Relaxed point defects in YNiO3 (Pnma)

Each is one defect in a periodic cell, named by the atoms that it adds and removes. Nearby atoms may have rearranged, and its site needn't be the most stable one. Unless it was free, the lattice is the bulk crystal's, which may come from another functional.

One O vacancy (Ni16O47Y16, net moment 18 μB), relaxed in r2SCAN:
79
Lattice="0 0 -10.3382 5.4938 7.3918 5.1691 5.4938 -7.3918 -5.1691" pbc="T T T"
Y 5.873 -5.651 -13.101
Ni 2.761 -3.678 -12.907
O 3.922 -3.239 -11.325
O 5.358 -5.444 -10.91
Ni 5.5 -7.352 -10.35
Y 2.324 -1.838 -10.428
Ni 5.453 -3.679 -10.267
Y 7.958 -1.752 -10.282
Ni 5.509 -0.025 -10.344
O 5.726 -1.88 -9.822
O 7.123 -4.022 -9.43
O 1.67 0.344 -9.356
O 7.199 0.371 -9.307
O 9.878 0.336 -8.787
O 4.416 0.365 -8.762
O 4.378 -4.089 -8.687
O 2.904 -1.872 -8.259
O 8.391 -1.813 -8.152
Y 5.88 -5.553 -7.814
Ni 2.753 0.014 -7.752
Y 5.927 1.833 -7.847
Ni 8.23 -3.704 -7.75
Ni 8.246 0.028 -7.719
Y 5.083 -1.842 -7.635
O 8.11 1.849 -7.226
O 2.541 1.933 -7.221
O 1.081 -0.345 -6.762
O 6.562 -3.338 -6.727
O 6.566 -0.347 -6.741
O 6.569 4.08 -6.724
O 3.798 -3.324 -6.163
O 3.831 -0.345 -6.164
O 9.316 -0.334 -6.174
O 3.756 4.098 -6.215
O 5.329 1.865 -5.684
O 5.339 -5.539 -5.641
Y 2.331 -1.823 -5.279
Y 7.84 -1.841 -5.298
Ni 5.494 0.018 -5.172
Ni 5.479 3.708 -5.178
Ni 5.496 -3.683 -5.149
Y 8.653 1.842 -5.056
Y 3.14 1.858 -5.071
O 5.648 -1.831 -4.672
O 5.601 5.544 -4.65
O 1.665 0.397 -4.152
O 7.142 0.378 -4.163
O 7.159 -4.089 -4.081
O 7.182 3.341 -4.149
O 4.423 0.353 -3.572
O 9.898 0.382 -3.606
O 4.399 3.339 -3.617
O 4.479 -4.008 -3.534
O 8.382 -1.897 -3.13
O 2.857 -1.8 -3.107
Y 5.893 1.874 -2.71
Ni 2.719 0.019 -2.586
Ni 8.229 -0.019 -2.59
Ni 8.232 3.695 -2.572
Y 5.005 -1.756 -2.544
Y 5.095 5.543 -2.457
O 2.579 1.828 -2.077
O 8.063 1.851 -2.064
O 6.615 -0.502 -1.554
O 1.057 -0.36 -1.59
O 6.576 4.063 -1.584
O 3.796 -0.354 -1.023
O 9.34 -0.352 -1.031
O 3.862 4.041 -0.965
O 5.366 1.841 -0.536
Ni 10.98 -0.008 -0.018
Ni 5.512 3.684 -0.01
Y 3.172 1.828 0.084
Y 8.632 1.878 0.085
O 5.636 5.532 0.481
O 7.148 3.335 0.987
O 4.485 3.295 1.556
Ni 2.837 3.677 2.528
Y 5.096 5.55 2.653
